Relaxed surfaces of MnGe (P63/mmc)

Miller indices refer to the conventional cell with roughly a = 3.6 Å, c = 5.8 Å. A slab's termination, or an adsorbate's site, needn't be the most stable one. Unless it was free, the lattice is the bulk crystal's, which may come from another functional.

A (10-10) slab (10 Ge and 10 Mn atoms, net moment 30.5 μB), relaxed in r2SCAN:
20
Lattice="3.5889 0 0 0 5.8408 0 0 0 28.7844" pbc="T T F"
Ge 0 4.381 7.253
Mn 1.794 2.973 8.241
Mn 1.794 5.788 8.241
Ge 0 1.46 9.144
Ge 1.794 4.381 10.326
Mn 0 0.01 11.282
Mn 0 2.91 11.282
Ge 1.794 1.46 12.323
Ge 0 4.381 13.359
Mn 1.794 0 14.392
Mn 1.794 2.92 14.392
Ge 0 1.46 15.425
Ge 1.794 4.381 16.462
Mn 0 2.931 17.502
Mn 0 5.831 17.502
Ge 1.794 1.46 18.458
Ge 0 4.381 19.64
Mn 1.794 0.052 20.543
Mn 1.794 2.868 20.543
Ge 0 1.46 21.532

A (10-11) slab (20 Ge and 20 Mn atoms, net moment 63.9 μB), relaxed in r2SCAN:
40
Lattice="7.1778 0 0 1.7944 6.6163 0 0 0 27.9989" pbc="T T F"
Mn 1.799 6.354 7.575
Ge 1.728 3.991 8.126
Ge 5.12 0.6 8.565
Mn 7.001 2.396 8.632
Ge 1.906 0.794 8.677
Ge 5.352 4.327 8.749
Mn 3.653 2.508 8.752
Mn 3.285 5.144 9.843
Mn 7.383 5.093 9.907
Mn 5.244 1.147 11.113
Ge 7.168 2.825 11.079
Mn 1.891 1.091 11.231
Ge 3.577 3.031 11.197
Ge 5.361 5.821 11.352
Ge 1.752 6.09 11.59
Mn 5.477 3.657 12.747
Mn 1.681 3.756 12.658
Ge 5.395 1.3 13.667
Ge 1.796 1.498 13.765
Mn 5.288 6.289 13.891
Mn 1.89 6.259 14.107
Ge 3.587 4.435 14.234
Ge 7.166 4.632 14.332
Mn 3.702 2.177 15.341
Mn 7.084 2.275 15.252
Ge 5.426 6.458 16.409
Ge 7.2 0.111 16.647
Ge 1.807 2.901 16.802
Mn 3.492 4.841 16.768
Ge 5.393 3.108 16.92
Mn 7.317 4.785 16.886
Mn 5.178 0.839 18.092
Mn 2.098 0.788 18.156
Mn 1.73 3.424 19.247
Ge 7.209 1.605 19.25
Ge 3.477 5.139 19.322
Mn 5.561 3.536 19.367
Ge 7.441 5.332 19.434
Ge 3.655 1.941 19.872
Mn 5.379 6.194 20.424

A (10-12) slab (12 Ge and 12 Mn atoms, net moment 38.6 μB), relaxed in r2SCAN:
24
Lattice="3.5889 0 0 0 8.5297 0 0 0 25.6309" pbc="T T F"
Ge 1.794 0.144 6.984
Mn 0 1.889 7.563
Ge 1.794 3.721 7.643
Mn 1.794 6.241 7.674
Mn 0 4.154 9.445
Ge 0 6.68 9.448
Mn 1.794 8.469 9.531
Ge 0 1.669 10.096
Ge 1.794 4.163 11.275
Mn 1.794 1.656 11.867
Mn 0 5.885 11.858
Ge 1.794 7.675 12.012
Ge 0 2.058 13.619
Mn 1.794 3.849 13.772
Mn 0 8.078 13.764
Ge 0 5.571 14.356
Ge 1.794 8.064 15.535
Mn 0 1.264 16.1
Ge 1.794 3.053 16.183
Mn 1.794 5.579 16.186
Mn 0 3.493 17.957
Ge 0 6.013 17.988
Mn 1.794 7.845 18.067
Ge 0 1.06 18.647

A (20-21) slab (36 Ge and 36 Mn atoms, net moment 113.3 μB), relaxed in r2SCAN:
72
Lattice="7.1778 0 0 1.7944 12.088 0 0 0 27.7961" pbc="T T F"
Ge 1.653 4.105 7.439
Ge 5.278 4.625 7.549
Mn 1.782 11.979 7.611
Mn 6.82 2.731 8.024
Mn 3.682 2.861 8.127
Ge 5.048 0.888 8.404
Ge 1.867 1.208 8.469
Mn 3.234 5.552 8.671
Ge 1.711 9.78 8.677
Mn 7.289 5.483 8.787
Ge 5.306 10.388 9.149
Mn 6.89 8.459 9.492
Mn 3.688 8.45 9.563
Ge 5.279 6.577 9.845
Ge 1.694 6.963 9.982
Mn 3.23 11.287 10.088
Mn 7.391 11.241 10.186
Ge 7.141 3.504 10.382
Ge 3.551 3.822 10.449
Mn 5.177 1.971 10.795
Mn 1.913 1.962 10.922
Ge 3.534 0.11 11.426
Ge 7.12 0.507 11.609
Mn 1.629 4.885 11.641
Mn 5.482 4.831 11.732
Ge 7.154 9.321 11.826
Ge 3.584 9.529 11.858
Mn 5.259 7.703 12.245
Mn 1.875 7.692 12.405
Ge 3.572 5.932 12.993
Ge 7.141 6.176 13.071
Ge 5.391 2.758 13.212
Mn 1.69 10.535 13.165
Ge 1.799 2.957 13.273
Mn 5.467 10.454 13.309
Mn 3.496 1.211 13.774
Mn 7.27 1.237 14.022
Mn 7.094 4.082 14.487
Ge 3.585 11.579 14.523
Mn 3.694 4 14.631
Ge 7.17 11.778 14.584
Ge 5.421 8.36 14.725
Ge 1.811 8.604 14.804
Mn 3.508 6.843 15.391
Mn 7.302 6.833 15.551
Ge 1.799 5.007 15.938
Ge 5.408 5.215 15.97
Mn 7.079 9.705 16.064
Ge 3.647 1.94 16.187
Mn 3.754 9.651 16.155
Ge 7.232 2.338 16.37
Mn 1.676 0.486 16.874
Mn 5.589 0.477 17.001
Ge 1.832 10.714 17.347
Ge 5.42 11.032 17.414
Mn 5.171 3.295 17.61
Mn 2.153 3.249 17.708
Ge 3.69 7.572 17.814
Ge 7.282 7.959 17.951
Mn 1.696 6.086 18.233
Mn 5.671 6.077 18.304
Ge 7.255 4.148 18.647
Mn 5.272 9.053 19.009
Ge 3.672 4.756 19.119
Mn 2.15 8.983 19.125
Ge 1.722 1.239 19.327
Ge 5.719 1.559 19.393
Mn 8.879 11.674 19.67
Mn 5.741 11.805 19.772
Mn 3.602 2.557 20.185
Ge 7.283 9.911 20.247
Ge 3.73 10.431 20.357

A (11-22) slab (36 Ge and 36 Mn atoms, net moment 115.1 μB), relaxed in r2SCAN with the first 24 atoms held:
72
Lattice="6.8553 0 0 0 12.4323 0 0 0 27.2756" pbc="T T F"
Ge 5.281 1.036 11.727
Ge 1.853 2.072 11.727
Ge 5.281 7.252 11.727
Ge 1.853 8.288 11.727
Mn 3.098 0 12.491
Mn 6.525 3.108 12.491
Mn 3.098 6.216 12.491
Mn 6.525 9.324 12.491
Ge 4.342 4.144 13.256
Ge 0.914 5.18 13.256
Ge 4.342 10.36 13.256
Ge 0.914 11.396 13.256
Mn 5.586 0 14.02
Mn 2.158 3.108 14.02
Mn 5.586 6.216 14.02
Mn 2.158 9.324 14.02
Ge 3.402 1.036 14.784
Ge 6.83 2.072 14.784
Ge 3.402 7.252 14.784
Ge 6.83 8.288 14.784
Mn 1.219 0 15.549
Mn 4.646 3.108 15.549
Mn 1.219 6.216 15.549
Mn 4.646 9.324 15.549
Ge 4.017 4.515 7.397
Ge 0.582 4.808 7.409
Ge 4.01 10.732 7.409
Ge 0.59 11.025 7.397
Mn 2.417 6.236 8.034
Mn 5.845 9.305 8.034
Mn 2.413 0.02 8.055
Mn 5.841 3.088 8.055
Ge 0.225 1.021 8.597
Ge 3.653 2.087 8.597
Ge 0.231 7.242 8.6
Ge 3.658 8.298 8.6
Mn 1.514 3.15 9.395
Mn 4.944 6.17 9.392
Mn 1.517 9.37 9.392
Mn 4.941 12.39 9.395
Ge 6.213 4.166 10.274
Ge 2.785 5.16 10.266
Ge 6.213 10.38 10.266
Ge 2.786 11.374 10.274
Mn 0.605 0.025 10.948
Mn 4.033 3.083 10.948
Mn 0.606 6.241 10.948
Mn 4.033 9.299 10.948
Ge 5.834 5.205 16.298
Ge 2.407 10.336 16.298
Ge 2.533 4.186 16.391
Ge 5.961 11.354 16.391
Mn 0.357 3.218 17.067
Mn 3.785 12.323 17.067
Mn 3.659 6.31 17.166
Mn 0.232 9.23 17.166
Ge 1.776 1.198 17.562
Ge 5.204 1.91 17.562
Ge 1.418 7.173 18.042
Ge 4.846 8.367 18.042
Mn 6.665 0.218 18.573
Mn 3.237 2.89 18.573
Mn 6.02 6.173 18.611
Mn 2.592 9.367 18.611
Mn 1.505 4.835 19.097
Mn 4.932 10.706 19.097
Ge 3.994 5.057 19.546
Ge 0.566 10.483 19.546
Mn 5.819 3.304 19.633
Mn 2.392 12.236 19.633
Ge 4.617 0.895 19.899
Ge 1.19 2.213 19.899

A (11-23) slab (40 Ge and 40 Mn atoms, net moment 133.3 μB), relaxed in r2SCAN:
80
Lattice="8.5297 0 0 -4.5301 11.5776 0 0 0 27.4748" pbc="T T F"
Mn 0.906 0.904 7.714
Ge 6.888 1.102 7.679
Ge 2.025 3.07 7.755
Ge 4.437 7.048 7.866
Mn 3.757 4.69 7.975
Mn 1.288 10.309 8.021
Ge -0.239 8.222 8.081
Mn -0.375 3.326 8.492
Ge 5.69 3.265 8.613
Mn -2.56 8.922 8.571
Ge 3.465 9.242 8.667
Mn 3.791 1.659 9.08
Mn 1.857 7.365 9.129
Ge -0.055 5.752 9.25
Ge -2.291 11.277 9.416
Mn 6.017 5.632 9.703
Mn 3.646 11.431 9.897
Ge 5.631 0.095 10.132
Ge 3.522 5.825 10.22
Mn 1.723 4.058 10.27
Mn -0.527 9.735 10.413
Ge -0.002 2.223 10.752
Ge -2.25 7.928 10.827
Mn 5.976 2.404 11.056
Mn 3.772 8.187 11.071
Ge 3.449 2.52 11.428
Ge 1.268 8.27 11.455
Mn 1.738 0.662 11.734
Mn -0.482 6.435 11.73
Ge 6.254 4.686 12.084
Ge 3.984 10.457 12.151
Mn 1.459 10.607 12.429
Mn 3.749 4.778 12.484
Ge 1.247 4.91 12.685
Ge -1.04 10.709 12.738
Mn -0.539 3.132 13.07
Mn -2.781 8.887 13.077
Ge 6.224 1.36 13.407
Ge 3.985 7.126 13.409
Mn 3.72 1.482 13.719
Mn 1.483 7.229 13.756
Ge 1.218 1.585 14.065
Ge -1.02 7.351 14.068
Mn 5.742 5.579 14.405
Mn 3.454 11.402 14.398
Ge 1.714 9.58 14.737
Ge 3.956 3.802 14.79
Mn 1.454 3.933 14.991
Mn -0.786 9.682 15.046
Ge -3.311 9.831 15.324
Ge -1.05 4.025 15.391
Mn 5.686 2.276 15.745
Mn 3.465 8.049 15.741
Ge 3.936 0.441 16.02
Ge 1.754 6.191 16.047
Mn 1.431 0.524 16.403
Mn -0.772 6.307 16.419
Ge 7.453 0.783 16.648
Ge 5.205 6.488 16.723
Mn 1.2 10.554 17.061
Mn 3.48 4.654 17.205
Ge 1.682 2.886 17.255
Ge -0.428 8.616 17.343
Mn -2.973 8.858 17.577
Mn -0.814 3.079 17.772
Ge 2.964 9.012 18.058
Ge 5.259 2.959 18.225
Mn 3.347 1.346 18.346
Mn 1.413 7.052 18.395
Ge -2.792 11.047 18.808
Ge -0.486 5.446 18.862
Mn 3.233 11.366 18.904
Mn 5.579 5.385 18.983
Ge 5.442 0.489 19.394
Mn 1.446 4.021 19.5
Mn -0.614 9.979 19.454
Ge 0.766 1.663 19.608
Ge 3.178 5.641 19.72
Ge -1.684 7.609 19.796
Mn 4.298 7.807 19.76

A (11-24) slab (22 Ge and 22 Mn atoms, net moment 74.4 μB), relaxed in r2SCAN:
44
Lattice="6.2162 0 0 0 9.2539 0 0 0 25.606" pbc="T T F"
Ge 4.919 1.619 7.109
Ge 1.297 6.246 7.109
Mn 5.904 4.152 7.306
Mn 0.312 8.779 7.306
Ge 2.312 0.934 8.014
Ge 3.904 5.561 8.014
Mn 3.212 3.192 8.32
Mn 3.005 7.819 8.32
Mn 0.141 1.815 9.356
Ge 1.104 4.171 9.405
Mn 6.075 6.442 9.356
Ge 5.112 8.798 9.405
Mn 3.023 0.425 10.522
Mn 3.193 5.052 10.522
Ge 4.228 2.697 10.558
Ge 1.989 7.324 10.558
Ge 1.012 1.383 11.694
Mn 0.029 3.699 11.657
Ge 5.204 6.01 11.694
Mn 6.187 8.326 11.657
Mn 3.108 2.295 12.803
Ge 2.1 4.608 12.803
Mn 3.108 6.922 12.803
Ge 4.116 9.235 12.803
Mn 6.187 0.891 13.949
Ge 5.204 3.206 13.912
Mn 0.029 5.518 13.949
Ge 1.012 7.833 13.912
Ge 1.989 1.892 15.048
Ge 4.228 6.519 15.048
Mn 3.193 4.164 15.084
Mn 3.023 8.791 15.084
Ge 5.112 0.419 16.201
Ge 1.104 5.046 16.201
Mn 6.075 2.775 16.25
Mn 0.141 7.402 16.25
Mn 3.005 1.397 17.286
Mn 3.212 6.024 17.286
Ge 3.904 3.656 17.592
Ge 2.312 8.282 17.592
Mn 0.312 0.438 18.3
Mn 5.904 5.065 18.3
Ge 1.297 2.97 18.497
Ge 4.919 7.597 18.497

A (20-23) slab (44 Ge and 44 Mn atoms, net moment 141.8 μB), relaxed in r2SCAN:
88
Lattice="7.1778 0 0 1.7944 14.9466 0 0 0 27.6402" pbc="T T F"
Ge 5.391 9.118 7.432
Ge 1.784 8.377 7.492
Mn 1.826 14.617 7.584
Ge 1.798 12.232 7.653
Mn 3.232 10.253 8.005
Mn 7.539 10.265 8.019
Ge 5.38 11.556 8.21
Mn 5.379 6.618 8.428
Ge 1.974 0.549 8.692
Ge 5.191 0.451 8.652
Mn 1.805 6.311 8.729
Ge 5.381 4.129 8.809
Ge 1.768 3.891 8.875
Mn 7.08 2.18 8.984
Mn 3.664 2.299 9.012
Mn 3.587 12.978 9.422
Mn 7.181 12.955 9.426
Mn 5.387 8.947 10.098
Ge 3.639 7.113 10.234
Ge 7.132 7.11 10.221
Mn 1.796 8.823 10.199
Ge 3.545 10.638 10.466
Ge 7.226 10.635 10.484
Mn 3.567 4.599 10.646
Mn 7.183 4.593 10.621
Mn 1.776 0.352 11.247
Mn 5.399 0.367 11.222
Ge 1.789 13.445 11.232
Ge 5.387 13.479 11.232
Ge 3.588 2.168 11.509
Ge 7.176 2.186 11.498
Mn 5.376 11.043 12.128
Mn 1.805 11.043 12.196
Ge 1.784 5.011 12.415
Ge 5.388 5.01 12.387
Mn 3.596 6.775 12.729
Mn 7.17 6.786 12.717
Ge 1.798 8.571 12.73
Ge 5.381 8.581 12.692
Mn 1.796 2.6 13.223
Mn 5.38 2.601 13.222
Ge 1.806 0.158 13.802
Ge 5.371 0.159 13.78
Ge 7.166 11.598 13.839
Mn 1.794 13.351 13.82
Mn 5.383 13.351 13.82
Ge 3.601 11.597 13.86
Mn 3.592 9.154 14.418
Mn 7.176 9.156 14.417
Ge 3.591 3.174 14.948
Ge 7.174 3.185 14.91
Mn 1.802 4.97 14.923
Mn 5.377 4.98 14.911
Ge 7.188 6.744 15.226
Ge 3.585 6.746 15.253
Mn 7.167 0.713 15.445
Mn 3.596 0.713 15.513
Ge 1.796 9.569 16.142
Ge 5.385 9.587 16.131
Mn 3.574 11.388 16.418
Mn 7.196 11.404 16.393
Ge 5.38 13.223 16.408
Ge 1.8 13.257 16.409
Mn 1.789 7.163 17.019
Mn 5.405 7.157 16.994
Ge 1.747 1.121 17.156
Ge 5.427 1.118 17.174
Mn 7.177 2.933 17.441
Ge 1.84 4.646 17.419
Ge 5.334 4.643 17.406
Mn 3.585 2.809 17.542
Mn 3.586 13.747 18.215
Mn 7.18 13.724 18.218
Mn 5.308 9.457 18.629
Mn 1.892 9.575 18.656
Ge 3.591 7.627 18.832
Ge 7.205 7.865 18.766
Mn 7.167 5.445 18.911
Ge 6.999 11.207 18.948
Ge 3.782 11.305 18.988
Mn 3.593 5.138 19.212
Ge 3.592 0.199 19.43
Mn 1.434 1.491 19.621
Mn 5.74 1.503 19.636
Ge 1.791 14.47 19.987
Ge 7.188 3.379 20.148
Mn 1.763 12.085 20.056
Ge 3.581 2.638 20.208
